Relaxed surfaces of Y2IrAlMo2O12 (P21)

Miller indices refer to the conventional cell with roughly a = 5.1 Å, b = 7.3 Å, c = 11.0 Å, beta = 91.0°. A slab's termination, or an adsorbate's site, needn't be the most stable one. Unless it was free, the lattice is the bulk crystal's, which may come from another functional.

A (103) slab with H2O added as an adsorbate (Al6H2Ir6Mo12O73Y12), relaxed in r2SCAN with the first 34 atoms held:
111
Lattice="7.2885 0 0 0 19.0357 0 0 0 24.1412" pbc="T T F"
O 0.684 2.543 6.437
O 6.471 10.662 6.404
O 3.755 5.353 6.944
O 6.957 5.427 7.005
O 1.938 17.215 6.994
Y 1.605 4.444 7.345
O 5.33 7.522 7.315
O 0.206 14.971 7.349
O 3.474 15.117 7.345
O 4.077 18.783 7.308
O 7.1 18.907 7.267
Ir 0.055 16.944 7.485
O 5.468 2.092 7.629
O 1.737 6.732 7.586
O 1.681 11.159 7.631
Al 7.171 7.064 7.72
Y 1.824 13.53 7.685
Mo 3.571 17.08 7.702
Mo 0.094 1.527 7.779
O 5.435 16.576 7.798
Mo 3.669 7.01 7.851
Mo 7.063 10.547 7.979
O 1.974 1.089 8.226
Al 3.83 1.378 8.153
Y 5.474 4.286 8.204
Y 5.477 14.382 8.234
O 0.312 8.795 8.309
O 6.92 12.552 8.348
O 3.17 8.726 8.427
Ir 3.503 10.692 8.356
O 3.892 12.693 8.468
O 3.389 3.241 8.738
O 0.312 3.461 8.829
O 5.408 10.279 8.868
O 4.053 6.189 9.392
O 6.757 6.403 9.397
O 3.194 17.238 9.447
O 0.484 17.353 9.354
O 7.057 1.16 9.771
O 4.008 1.019 9.903
O 1.837 13.289 9.874
O 0.283 10.828 10.242
O 4.11 14.751 10.208
Y 1.863 0.114 10.29
O 3.337 10.966 10.287
Ir 7.264 12.817 10.317
O 6.848 14.765 10.291
O 5.474 3.394 10.351
Al 0.046 2.872 10.528
Y 1.82 9.185 10.451
Mo 3.604 13.032 10.531
Mo 3.637 2.946 10.713
O 1.73 6.873 10.804
O 5.374 12.454 10.826
O 5.484 16.987 10.801
O 1.839 2.344 10.862
Mo 7.271 16.393 10.949
Mo 7.255 6.287 11.107
Al 3.684 16.461 11.112
Y 5.464 10.136 11.191
Ir 3.619 6.52 11.313
O 1.822 15.941 11.289
Y 5.499 0.206 11.359
O 0.464 4.566 11.435
O 3.199 4.573 11.353
O 6.988 8.366 11.352
O 3.928 8.512 11.402
O 5.482 6.051 11.744
O 0.363 18.3 11.746
O 3.416 18.17 11.906
O 6.819 2.093 12.223
O 3.107 12.918 12.242
O 0.406 13.129 12.248
O 4.138 2.05 12.292
O 1.766 9.039 12.777
O 3.959 15.86 12.809
O 7.033 16.084 12.916
O 0.257 6.617 13.165
O 6.822 10.584 13.22
O 3.273 6.768 13.287
Ir 7.151 8.618 13.287
O 3.959 10.522 13.335
Y 1.863 4.91 13.392
Y 1.829 15.025 13.432
O 5.613 18.235 13.429
Al 0.19 17.934 13.492
Mo 3.422 8.768 13.663
Mo 0.031 12.298 13.79
O 1.796 2.699 13.869
Y 5.464 5.779 13.922
Al 3.53 12.25 13.918
Mo 3.752 17.768 13.874
Mo 7.217 2.239 13.955
O 5.327 8.155 14.009
O 1.831 17.218 14.025
O 5.387 12.577 14.055
Ir 3.711 2.322 14.243
O 3.888 4.33 14.195
O 7.132 4.186 14.292
O 1.692 11.791 14.329
Y 5.265 14.855 14.272
O 0.429 0.523 14.351
O 3.464 0.37 14.468
O 3.319 13.887 14.631
O 0.118 13.956 14.703
O 5.62 2.089 14.8
O 2.833 8.652 15.241
O 4.34 16.737 15.207
O 3.4 2.385 16.329
H 3.071 1.485 16.497
H 4.326 2.375 16.63

A (103) slab with H2O added as an adsorbate (Al6H2Ir6Mo12O73Y12), relaxed in r2SCAN with the first 34 atoms held:
111
Lattice="7.2885 0 0 0 19.0357 0 0 0 24.1412" pbc="T T F"
O 0.684 2.543 6.437
O 6.471 10.662 6.404
O 3.755 5.353 6.944
O 6.957 5.427 7.005
O 1.938 17.215 6.994
Y 1.605 4.444 7.345
O 5.33 7.522 7.315
O 0.206 14.971 7.349
O 3.474 15.117 7.345
O 4.077 18.783 7.308
O 7.1 18.907 7.267
Ir 0.055 16.944 7.485
O 5.468 2.092 7.629
O 1.737 6.732 7.586
O 1.681 11.159 7.631
Al 7.171 7.064 7.72
Y 1.824 13.53 7.685
Mo 3.571 17.08 7.702
Mo 0.094 1.527 7.779
O 5.435 16.576 7.798
Mo 3.669 7.01 7.851
Mo 7.063 10.547 7.979
O 1.974 1.089 8.226
Al 3.83 1.378 8.153
Y 5.474 4.286 8.204
Y 5.477 14.382 8.234
O 0.312 8.795 8.309
O 6.92 12.552 8.348
O 3.17 8.726 8.427
Ir 3.503 10.692 8.356
O 3.892 12.693 8.468
O 3.389 3.241 8.738
O 0.312 3.461 8.829
O 5.408 10.279 8.868
O 4.048 6.188 9.395
O 6.752 6.407 9.406
O 3.193 17.234 9.445
O 0.488 17.357 9.354
O 7.059 1.162 9.761
O 4.012 1.026 9.899
O 1.837 13.287 9.873
O 0.282 10.826 10.24
O 4.11 14.751 10.206
Y 1.865 0.101 10.287
O 3.338 10.962 10.288
Ir 7.265 12.819 10.317
O 6.845 14.765 10.279
O 5.466 3.394 10.358
Y 1.817 9.182 10.446
Al 0.041 2.872 10.529
Mo 3.604 13.035 10.532
Mo 3.627 2.94 10.689
O 1.842 2.35 10.845
O 1.721 6.876 10.83
O 5.374 12.456 10.825
O 5.488 16.979 10.793
Mo 7.273 16.386 10.953
Mo 7.23 6.291 11.124
Al 3.687 16.458 11.111
Y 5.465 10.146 11.188
Y 5.513 0.192 11.348
Ir 3.617 6.507 11.328
O 6.986 8.376 11.349
O 1.824 15.935 11.285
O 0.46 4.576 11.439
O 3.201 4.562 11.366
O 3.918 8.501 11.404
O 0.37 18.302 11.741
O 5.478 6.062 11.783
O 3.416 18.164 11.878
O 6.835 2.094 12.195
O 3.105 12.933 12.242
O 0.407 13.152 12.246
O 4.129 1.953 12.276
O 1.789 9.07 12.791
O 3.958 15.868 12.812
O 7.034 16.089 12.903
O 0.244 6.646 13.189
O 6.829 10.616 13.195
O 3.281 6.773 13.289
Ir 7.178 8.655 13.273
O 3.951 10.553 13.324
Y 1.829 4.95 13.407
Y 1.83 15.051 13.439
O 5.621 18.241 13.414
Al 0.188 17.961 13.493
Mo 3.455 8.787 13.639
O 1.791 2.745 13.818
Mo 0.028 12.331 13.79
Mo 7.217 2.254 13.937
O 5.329 8.234 13.89
Al 3.528 12.275 13.918
Mo 3.741 17.806 13.858
Y 5.458 5.812 14.043
O 1.824 17.242 14.014
Ir 3.698 2.39 14.14
O 5.387 12.598 14.062
O 0.429 0.549 14.345
O 7.134 4.208 14.316
O 3.827 4.347 14.328
O 1.685 11.813 14.335
Y 5.252 14.894 14.297
O 3.457 0.425 14.363
O 5.578 2.126 14.637
O 3.316 13.907 14.637
O 0.113 13.986 14.7
O 4.331 16.789 15.203
O 2.96 8.577 15.267
H 4.133 7.397 16.067
O 4.742 6.637 16.194
H 4.296 6.035 16.796

A (103) slab with H2O added as an adsorbate (Al6H2Ir6Mo12O73Y12), relaxed in r2SCAN with the first 34 atoms held:
111
Lattice="7.2885 0 0 0 19.0357 0 0 0 24.1412" pbc="T T F"
O 0.684 2.543 6.437
O 6.471 10.662 6.404
O 3.755 5.353 6.944
O 6.957 5.427 7.005
O 1.938 17.215 6.994
Y 1.605 4.444 7.345
O 5.33 7.522 7.315
O 0.206 14.971 7.349
O 3.474 15.117 7.345
O 4.077 18.783 7.308
O 7.1 18.907 7.267
Ir 0.055 16.944 7.485
O 5.468 2.092 7.629
O 1.737 6.732 7.586
O 1.681 11.159 7.631
Al 7.171 7.064 7.72
Y 1.824 13.53 7.685
Mo 3.571 17.08 7.702
Mo 0.094 1.527 7.779
O 5.435 16.576 7.798
Mo 3.669 7.01 7.851
Mo 7.063 10.547 7.979
O 1.974 1.089 8.226
Al 3.83 1.378 8.153
Y 5.474 4.286 8.204
Y 5.477 14.382 8.234
O 0.312 8.795 8.309
O 6.92 12.552 8.348
O 3.17 8.726 8.427
Ir 3.503 10.692 8.356
O 3.892 12.693 8.468
O 3.389 3.241 8.738
O 0.312 3.461 8.829
O 5.408 10.279 8.868
O 4.046 6.193 9.398
O 6.742 6.396 9.393
O 3.194 17.235 9.445
O 0.488 17.357 9.353
O 7.062 1.167 9.764
O 4.01 1.027 9.902
O 1.839 13.285 9.873
O 0.281 10.825 10.248
O 4.112 14.746 10.209
Y 1.865 0.108 10.289
O 3.338 10.959 10.288
Ir 7.266 12.818 10.318
O 6.848 14.764 10.281
O 5.466 3.392 10.358
Al 0.045 2.887 10.534
Y 1.803 9.185 10.465
Mo 3.606 13.027 10.532
Mo 3.629 2.945 10.69
O 1.726 6.882 10.828
O 5.376 12.449 10.827
O 5.489 16.98 10.793
O 1.842 2.355 10.852
Mo 7.274 16.388 10.949
Mo 7.232 6.335 11.105
Al 3.689 16.458 11.111
Y 5.481 10.127 11.19
Ir 3.616 6.51 11.329
O 1.825 15.936 11.284
Y 5.513 0.196 11.351
O 0.455 4.604 11.433
O 3.201 4.567 11.356
O 6.938 8.348 11.356
O 3.914 8.506 11.419
O 0.369 18.3 11.74
O 5.476 6.021 11.786
O 3.417 18.166 11.88
O 6.839 2.095 12.198
O 3.106 12.922 12.243
O 0.411 13.144 12.244
O 4.131 1.97 12.288
O 1.794 9.049 12.779
O 3.959 15.866 12.81
O 7.035 16.088 12.906
O 0.262 6.627 13.206
O 6.846 10.6 13.243
O 3.271 6.77 13.299
Ir 7.21 8.632 13.333
O 3.97 10.538 13.323
Y 1.824 4.943 13.392
Y 1.835 15.048 13.436
O 5.62 18.241 13.414
Al 0.188 17.949 13.489
Mo 3.481 8.772 13.645
O 1.789 2.749 13.848
Mo 0.033 12.326 13.789
Mo 7.215 2.243 13.942
O 5.303 8.196 13.917
Al 3.529 12.268 13.916
Mo 3.742 17.803 13.86
Y 5.482 5.785 13.96
O 1.827 17.236 14.013
O 5.392 12.591 14.065
Ir 3.698 2.383 14.156
O 0.434 0.539 14.339
O 7.114 4.201 14.303
O 3.854 4.354 14.286
Y 5.257 14.891 14.289
O 3.455 0.419 14.377
O 1.691 11.802 14.352
O 5.58 2.105 14.647
O 3.323 13.901 14.635
O 0.12 13.981 14.703
O 4.334 16.782 15.202
O 2.858 8.671 15.252
O 0.315 8.766 15.395
H 1.32 8.794 15.477
H 7.268 9.602 15.74

A (103) slab with NH3 added as an adsorbate (Al6H3Ir6Mo12NO72Y12), relaxed in r2SCAN with the first 34 atoms held:
112
Lattice="7.2885 0 0 0 19.0357 0 0 0 24.1412" pbc="T T F"
O 0.684 2.543 6.437
O 6.471 10.662 6.404
O 3.755 5.353 6.944
O 6.957 5.427 7.005
O 1.938 17.215 6.994
Y 1.605 4.444 7.345
O 5.33 7.522 7.315
O 0.206 14.971 7.349
O 3.474 15.117 7.345
O 4.077 18.783 7.308
O 7.1 18.907 7.267
Ir 0.055 16.944 7.485
O 5.468 2.092 7.629
O 1.737 6.732 7.586
O 1.681 11.159 7.631
Al 7.171 7.064 7.72
Y 1.824 13.53 7.685
Mo 3.571 17.08 7.702
Mo 0.094 1.527 7.779
O 5.435 16.576 7.798
Mo 3.669 7.01 7.851
Mo 7.063 10.547 7.979
O 1.974 1.089 8.226
Al 3.83 1.378 8.153
Y 5.474 4.286 8.204
Y 5.477 14.382 8.234
O 0.312 8.795 8.309
O 6.92 12.552 8.348
O 3.17 8.726 8.427
Ir 3.503 10.692 8.356
O 3.892 12.693 8.468
O 3.389 3.241 8.738
O 0.312 3.461 8.829
O 5.408 10.279 8.868
O 4.05 6.193 9.393
O 6.754 6.404 9.396
O 3.193 17.237 9.447
O 0.484 17.352 9.354
O 7.059 1.16 9.772
O 4.01 1.016 9.902
O 1.836 13.288 9.875
O 0.282 10.826 10.243
O 4.109 14.75 10.208
Y 1.864 0.116 10.29
O 3.337 10.965 10.287
Ir 7.263 12.817 10.318
O 6.847 14.765 10.29
O 5.475 3.393 10.352
Al 0.052 2.87 10.527
Y 1.82 9.185 10.45
Mo 3.603 13.032 10.532
Mo 3.645 2.939 10.723
O 1.728 6.872 10.806
O 5.373 12.454 10.827
O 5.484 16.987 10.801
O 1.843 2.344 10.865
Mo 7.27 16.394 10.947
Mo 7.252 6.29 11.104
Al 3.684 16.463 11.112
Y 5.464 10.137 11.189
Ir 3.617 6.521 11.314
O 1.822 15.941 11.288
Y 5.5 0.208 11.361
O 0.462 4.567 11.434
O 3.202 4.568 11.368
O 6.985 8.365 11.354
O 3.925 8.515 11.409
O 5.478 6.046 11.743
O 0.365 18.299 11.746
O 3.416 18.171 11.903
O 6.83 2.092 12.222
O 3.107 12.917 12.244
O 0.404 13.128 12.249
O 4.141 2.064 12.289
O 1.762 9.04 12.781
O 3.956 15.861 12.809
O 7.033 16.084 12.917
O 0.251 6.616 13.167
O 6.818 10.584 13.222
O 3.269 6.766 13.286
Ir 7.146 8.617 13.289
O 3.954 10.521 13.347
Y 1.853 4.912 13.379
Y 1.829 15.026 13.43
O 5.615 18.236 13.427
Al 0.185 17.93 13.491
Mo 3.416 8.768 13.665
Mo 0.027 12.3 13.791
O 1.788 2.717 13.926
Y 5.45 5.78 13.916
Al 3.527 12.252 13.92
Mo 3.744 17.772 13.873
Mo 7.209 2.234 13.958
O 5.325 8.148 14.014
O 1.83 17.218 14.025
O 5.384 12.579 14.058
Ir 3.699 2.33 14.302
O 7.112 4.19 14.292
O 3.851 4.351 14.285
O 1.688 11.793 14.332
Y 5.262 14.861 14.272
O 0.436 0.523 14.351
O 3.464 0.373 14.452
O 3.317 13.889 14.635
O 0.115 13.958 14.704
O 5.619 2.079 14.782
O 2.828 8.642 15.244
O 4.343 16.744 15.207
N 3.355 2.445 16.304
H 2.627 1.79 16.579
H 3.088 3.384 16.592
H 4.221 2.189 16.775

A (103) slab with NH3 added as an adsorbate (Al6H3Ir6Mo12NO72Y12), relaxed in r2SCAN with the first 34 atoms held:
112
Lattice="7.2885 0 0 0 19.0357 0 0 0 24.1412" pbc="T T F"
O 0.684 2.543 6.437
O 6.471 10.662 6.404
O 3.755 5.353 6.944
O 6.957 5.427 7.005
O 1.938 17.215 6.994
Y 1.605 4.444 7.345
O 5.33 7.522 7.315
O 0.206 14.971 7.349
O 3.474 15.117 7.345
O 4.077 18.783 7.308
O 7.1 18.907 7.267
Ir 0.055 16.944 7.485
O 5.468 2.092 7.629
O 1.737 6.732 7.586
O 1.681 11.159 7.631
Al 7.171 7.064 7.72
Y 1.824 13.53 7.685
Mo 3.571 17.08 7.702
Mo 0.094 1.527 7.779
O 5.435 16.576 7.798
Mo 3.669 7.01 7.851
Mo 7.063 10.547 7.979
O 1.974 1.089 8.226
Al 3.83 1.378 8.153
Y 5.474 4.286 8.204
Y 5.477 14.382 8.234
O 0.312 8.795 8.309
O 6.92 12.552 8.348
O 3.17 8.726 8.427
Ir 3.503 10.692 8.356
O 3.892 12.693 8.468
O 3.389 3.241 8.738
O 0.312 3.461 8.829
O 5.408 10.279 8.868
O 4.05 6.182 9.394
O 6.751 6.403 9.397
O 3.193 17.236 9.444
O 0.488 17.363 9.352
O 7.06 1.164 9.763
O 4.012 1.029 9.902
O 1.85 13.292 9.879
O 0.287 10.83 10.237
O 4.105 14.743 10.237
Y 1.866 0.101 10.287
O 3.339 10.961 10.289
Ir 7.272 12.824 10.31
O 6.85 14.768 10.275
O 5.467 3.394 10.359
Y 1.815 9.189 10.431
Al 0.044 2.871 10.528
Mo 3.601 13.022 10.586
Mo 3.629 2.94 10.689
O 1.843 2.35 10.849
O 1.732 6.873 10.814
O 5.383 12.459 10.828
O 5.489 16.983 10.79
Mo 7.276 16.39 10.946
Mo 7.25 6.297 11.105
Al 3.69 16.456 11.104
Y 5.465 10.15 11.183
Ir 3.621 6.506 11.321
O 6.986 8.366 11.343
O 1.822 15.944 11.281
Y 5.512 0.191 11.35
O 0.467 4.579 11.434
O 3.2 4.561 11.365
O 3.926 8.496 11.401
O 0.369 18.307 11.739
O 5.483 6.039 11.764
O 3.416 18.172 11.876
O 6.837 2.099 12.2
O 0.438 13.171 12.228
O 4.133 1.973 12.289
O 3.145 12.883 12.296
O 1.756 9.058 12.768
O 3.951 15.883 12.806
O 7.034 16.096 12.903
O 0.248 6.64 13.171
O 6.805 10.611 13.188
O 3.281 6.782 13.291
Ir 7.136 8.64 13.276
O 3.989 10.504 13.283
Y 1.833 4.948 13.407
Y 1.839 15.039 13.434
O 5.619 18.249 13.412
Al 0.184 17.953 13.486
Mo 3.413 8.789 13.618
O 1.792 2.755 13.841
Mo 0.013 12.337 13.755
Mo 7.218 2.251 13.941
Y 5.47 5.798 13.949
Mo 3.733 17.812 13.857
O 5.338 8.155 14.021
O 5.402 12.623 14.03
O 1.825 17.243 14.014
Al 3.553 12.222 14.113
Ir 3.703 2.396 14.156
O 0.432 0.548 14.339
O 7.123 4.218 14.301
O 3.841 4.367 14.318
O 1.633 11.799 14.338
Y 5.258 14.911 14.257
O 3.457 0.432 14.369
O 5.585 2.125 14.655
O 3.32 13.945 14.655
O 0.118 13.985 14.691
O 2.854 8.729 15.227
O 4.339 16.799 15.197
N 3.706 11.465 15.987
H 3.296 10.535 16.068
H 4.654 11.431 16.343
H 3.175 12.104 16.569

A (103) slab with NH3 added as an adsorbate (Al6H3Ir6Mo12NO72Y12), relaxed in r2SCAN with the first 34 atoms held:
112
Lattice="7.2885 0 0 0 19.0357 0 0 0 24.1412" pbc="T T F"
O 0.684 2.543 6.437
O 6.471 10.662 6.404
O 3.755 5.353 6.944
O 6.957 5.427 7.005
O 1.938 17.215 6.994
Y 1.605 4.444 7.345
O 5.33 7.522 7.315
O 0.206 14.971 7.349
O 3.474 15.117 7.345
O 4.077 18.783 7.308
O 7.1 18.907 7.267
Ir 0.055 16.944 7.485
O 5.468 2.092 7.629
O 1.737 6.732 7.586
O 1.681 11.159 7.631
Al 7.171 7.064 7.72
Y 1.824 13.53 7.685
Mo 3.571 17.08 7.702
Mo 0.094 1.527 7.779
O 5.435 16.576 7.798
Mo 3.669 7.01 7.851
Mo 7.063 10.547 7.979
O 1.974 1.089 8.226
Al 3.83 1.378 8.153
Y 5.474 4.286 8.204
Y 5.477 14.382 8.234
O 0.312 8.795 8.309
O 6.92 12.552 8.348
O 3.17 8.726 8.427
Ir 3.503 10.692 8.356
O 3.892 12.693 8.468
O 3.389 3.241 8.738
O 0.312 3.461 8.829
O 5.408 10.279 8.868
O 4.049 6.194 9.397
O 6.748 6.383 9.388
O 3.191 17.234 9.444
O 0.484 17.362 9.354
O 7.061 1.171 9.765
O 4.008 1.027 9.901
O 1.839 13.287 9.873
O 0.284 10.826 10.245
O 4.108 14.743 10.215
Y 1.861 0.112 10.289
O 3.339 10.958 10.288
Ir 7.265 12.82 10.317
O 6.844 14.766 10.278
O 5.465 3.393 10.359
Al 0.045 2.896 10.537
Y 1.808 9.186 10.477
Mo 3.605 13.023 10.536
Mo 3.628 2.947 10.689
O 1.734 6.885 10.836
O 5.377 12.45 10.828
O 5.483 16.982 10.793
O 1.84 2.36 10.852
Mo 7.267 16.391 10.948
Mo 7.233 6.357 11.101
Al 3.683 16.457 11.109
Y 5.484 10.117 11.181
Y 5.511 0.201 11.349
Ir 3.621 6.512 11.327
O 6.942 8.334 11.339
O 1.818 15.938 11.283
O 0.454 4.617 11.442
O 3.204 4.569 11.356
O 3.921 8.508 11.421
O 0.364 18.305 11.74
O 5.482 6.017 11.776
O 3.411 18.166 11.88
O 6.835 2.101 12.199
O 3.1 12.899 12.246
O 0.414 13.164 12.243
O 4.126 1.966 12.285
O 1.799 9.066 12.802
O 3.949 15.866 12.81
O 7.027 16.094 12.903
O 0.26 6.643 13.239
O 6.831 10.627 13.194
O 3.272 6.765 13.293
Ir 7.205 8.664 13.347
Y 1.809 4.951 13.389
O 3.961 10.534 13.393
Y 1.823 15.058 13.434
O 5.612 18.243 13.414
Al 0.181 17.956 13.489
Mo 3.47 8.76 13.678
O 1.779 2.752 13.842
Mo 0.008 12.346 13.78
Mo 7.207 2.248 13.943
Y 5.471 5.779 13.939
O 5.315 8.169 13.949
Al 3.509 12.262 13.928
Mo 3.735 17.811 13.856
O 1.818 17.242 14.012
O 5.383 12.603 14.071
Ir 3.687 2.392 14.152
O 0.423 0.543 14.345
O 7.107 4.202 14.317
O 3.833 4.356 14.306
Y 5.24 14.9 14.293
O 3.446 0.426 14.37
O 1.649 11.789 14.39
O 5.569 2.112 14.64
O 3.304 13.896 14.636
O 0.106 13.999 14.697
O 4.321 16.788 15.202
O 2.921 8.593 15.286
N 0.266 9.048 15.345
H 0.68 9.981 15.408
H 0.973 8.435 15.749
H 6.69 9.022 15.879

A (103) slab with NH3 added as an adsorbate (Al6H3Ir6Mo12NO72Y12), relaxed in r2SCAN with the first 34 atoms held:
112
Lattice="7.2885 0 0 0 19.0357 0 0 0 24.1412" pbc="T T F"
O 0.684 2.543 6.437
O 6.471 10.662 6.404
O 3.755 5.353 6.944
O 6.957 5.427 7.005
O 1.938 17.215 6.994
Y 1.605 4.444 7.345
O 5.33 7.522 7.315
O 0.206 14.971 7.349
O 3.474 15.117 7.345
O 4.077 18.783 7.308
O 7.1 18.907 7.267
Ir 0.055 16.944 7.485
O 5.468 2.092 7.629
O 1.737 6.732 7.586
O 1.681 11.159 7.631
Al 7.171 7.064 7.72
Y 1.824 13.53 7.685
Mo 3.571 17.08 7.702
Mo 0.094 1.527 7.779
O 5.435 16.576 7.798
Mo 3.669 7.01 7.851
Mo 7.063 10.547 7.979
O 1.974 1.089 8.226
Al 3.83 1.378 8.153
Y 5.474 4.286 8.204
Y 5.477 14.382 8.234
O 0.312 8.795 8.309
O 6.92 12.552 8.348
O 3.17 8.726 8.427
Ir 3.503 10.692 8.356
O 3.892 12.693 8.468
O 3.389 3.241 8.738
O 0.312 3.461 8.829
O 5.408 10.279 8.868
O 4.049 6.194 9.397
O 6.748 6.383 9.388
O 3.191 17.234 9.444
O 0.484 17.361 9.353
O 7.061 1.17 9.764
O 4.008 1.027 9.901
O 1.839 13.287 9.873
O 0.284 10.825 10.246
O 4.109 14.743 10.214
Y 1.861 0.113 10.289
O 3.338 10.958 10.288
Ir 7.265 12.819 10.317
O 6.844 14.766 10.278
O 5.465 3.394 10.358
Al 0.045 2.896 10.537
Y 1.809 9.186 10.475
Mo 3.605 13.023 10.536
Mo 3.628 2.948 10.689
O 1.734 6.886 10.837
O 5.377 12.45 10.829
O 5.483 16.981 10.793
O 1.84 2.361 10.852
Mo 7.267 16.39 10.948
Mo 7.232 6.357 11.101
Al 3.683 16.457 11.109
Y 5.483 10.118 11.182
Y 5.511 0.202 11.349
Ir 3.621 6.513 11.327
O 6.941 8.334 11.339
O 1.819 15.938 11.283
O 0.454 4.617 11.441
O 3.204 4.569 11.357
O 3.921 8.508 11.418
O 0.364 18.304 11.74
O 5.481 6.017 11.775
O 3.411 18.166 11.88
O 6.835 2.101 12.198
O 3.1 12.9 12.246
O 0.413 13.166 12.242
O 4.126 1.966 12.284
O 1.799 9.065 12.802
O 3.95 15.865 12.809
O 7.027 16.093 12.903
O 0.26 6.642 13.244
O 6.832 10.626 13.194
O 3.271 6.766 13.293
Ir 7.206 8.662 13.346
Y 1.809 4.95 13.386
O 3.962 10.534 13.389
Y 1.824 15.059 13.433
O 5.613 18.243 13.414
Al 0.181 17.956 13.49
Mo 3.469 8.761 13.678
O 1.779 2.752 13.841
Mo 0.008 12.346 13.779
Mo 7.207 2.247 13.943
Y 5.47 5.779 13.937
Al 3.507 12.261 13.927
Mo 3.735 17.811 13.857
O 5.315 8.168 13.951
O 1.819 17.242 14.013
O 5.383 12.602 14.072
Ir 3.687 2.391 14.15
O 0.424 0.543 14.346
O 7.107 4.202 14.318
O 3.832 4.356 14.305
Y 5.242 14.901 14.291
O 3.446 0.426 14.37
O 1.649 11.786 14.387
O 5.569 2.111 14.639
O 3.305 13.897 14.633
O 0.109 13.997 14.697
O 4.322 16.787 15.201
O 2.918 8.601 15.283
N 0.254 9.053 15.347
H 0.755 9.943 15.406
H 0.863 8.381 15.805
H 6.655 9.125 15.838

A (103) slab with NH3 added as an adsorbate (Al6H3Ir6Mo12NO72Y12), relaxed in r2SCAN with the first 34 atoms held:
112
Lattice="7.2885 0 0 0 19.0357 0 0 0 24.1412" pbc="T T F"
O 0.684 2.543 6.437
O 6.471 10.662 6.404
O 3.755 5.353 6.944
O 6.957 5.427 7.005
O 1.938 17.215 6.994
Y 1.605 4.444 7.345
O 5.33 7.522 7.315
O 0.206 14.971 7.349
O 3.474 15.117 7.345
O 4.077 18.783 7.308
O 7.1 18.907 7.267
Ir 0.055 16.944 7.485
O 5.468 2.092 7.629
O 1.737 6.732 7.586
O 1.681 11.159 7.631
Al 7.171 7.064 7.72
Y 1.824 13.53 7.685
Mo 3.571 17.08 7.702
Mo 0.094 1.527 7.779
O 5.435 16.576 7.798
Mo 3.669 7.01 7.851
Mo 7.063 10.547 7.979
O 1.974 1.089 8.226
Al 3.83 1.378 8.153
Y 5.474 4.286 8.204
Y 5.477 14.382 8.234
O 0.312 8.795 8.309
O 6.92 12.552 8.348
O 3.17 8.726 8.427
Ir 3.503 10.692 8.356
O 3.892 12.693 8.468
O 3.389 3.241 8.738
O 0.312 3.461 8.829
O 5.408 10.279 8.868
O 4.051 6.189 9.392
O 6.755 6.405 9.395
O 3.194 17.237 9.447
O 0.485 17.353 9.353
O 7.059 1.16 9.772
O 4.01 1.018 9.902
O 1.837 13.289 9.874
O 0.283 10.827 10.243
O 4.11 14.75 10.208
Y 1.864 0.115 10.29
O 3.337 10.966 10.287
Ir 7.264 12.817 10.317
O 6.847 14.764 10.289
O 5.475 3.393 10.353
Y 1.82 9.185 10.449
Al 0.051 2.87 10.527
Mo 3.604 13.032 10.531
Mo 3.646 2.938 10.726
O 1.728 6.872 10.807
O 5.374 12.454 10.826
O 5.485 16.985 10.8
O 1.843 2.345 10.866
Mo 7.27 16.393 10.946
Mo 7.253 6.289 11.104
Al 3.684 16.463 11.112
Y 5.464 10.138 11.189
Ir 3.617 6.52 11.313
O 1.822 15.94 11.287
Y 5.498 0.205 11.362
O 0.462 4.567 11.431
O 3.202 4.567 11.373
O 6.987 8.366 11.352
O 3.925 8.515 11.409
O 5.479 6.048 11.74
O 0.364 18.298 11.744
O 3.416 18.171 11.902
O 6.829 2.093 12.221
O 3.107 12.916 12.243
O 0.405 13.129 12.249
O 4.137 2.059 12.292
O 1.762 9.038 12.781
O 3.956 15.861 12.809
O 7.033 16.082 12.914
O 0.251 6.617 13.167
O 6.818 10.584 13.22
O 3.27 6.765 13.286
Ir 7.145 8.617 13.287
O 3.956 10.52 13.344
Y 1.852 4.912 13.38
Y 1.828 15.025 13.43
O 5.616 18.235 13.426
Al 0.187 17.93 13.489
Mo 3.416 8.768 13.662
Mo 0.028 12.3 13.79
O 1.787 2.722 13.938
Y 5.451 5.78 13.914
Al 3.528 12.252 13.92
Mo 3.747 17.771 13.874
Mo 7.207 2.233 13.957
O 5.326 8.147 14.014
O 1.829 17.217 14.024
O 5.385 12.579 14.056
O 0.438 0.522 14.346
Ir 3.699 2.33 14.309
O 7.108 4.189 14.285
O 3.85 4.352 14.296
O 1.689 11.791 14.33
Y 5.262 14.861 14.272
O 3.469 0.371 14.455
O 3.317 13.889 14.633
O 0.115 13.956 14.703
O 5.621 2.075 14.786
O 2.831 8.639 15.241
O 4.347 16.743 15.208
N 3.365 2.492 16.308
H 3.199 3.468 16.547
H 2.577 1.924 16.605
H 4.2 2.172 16.794
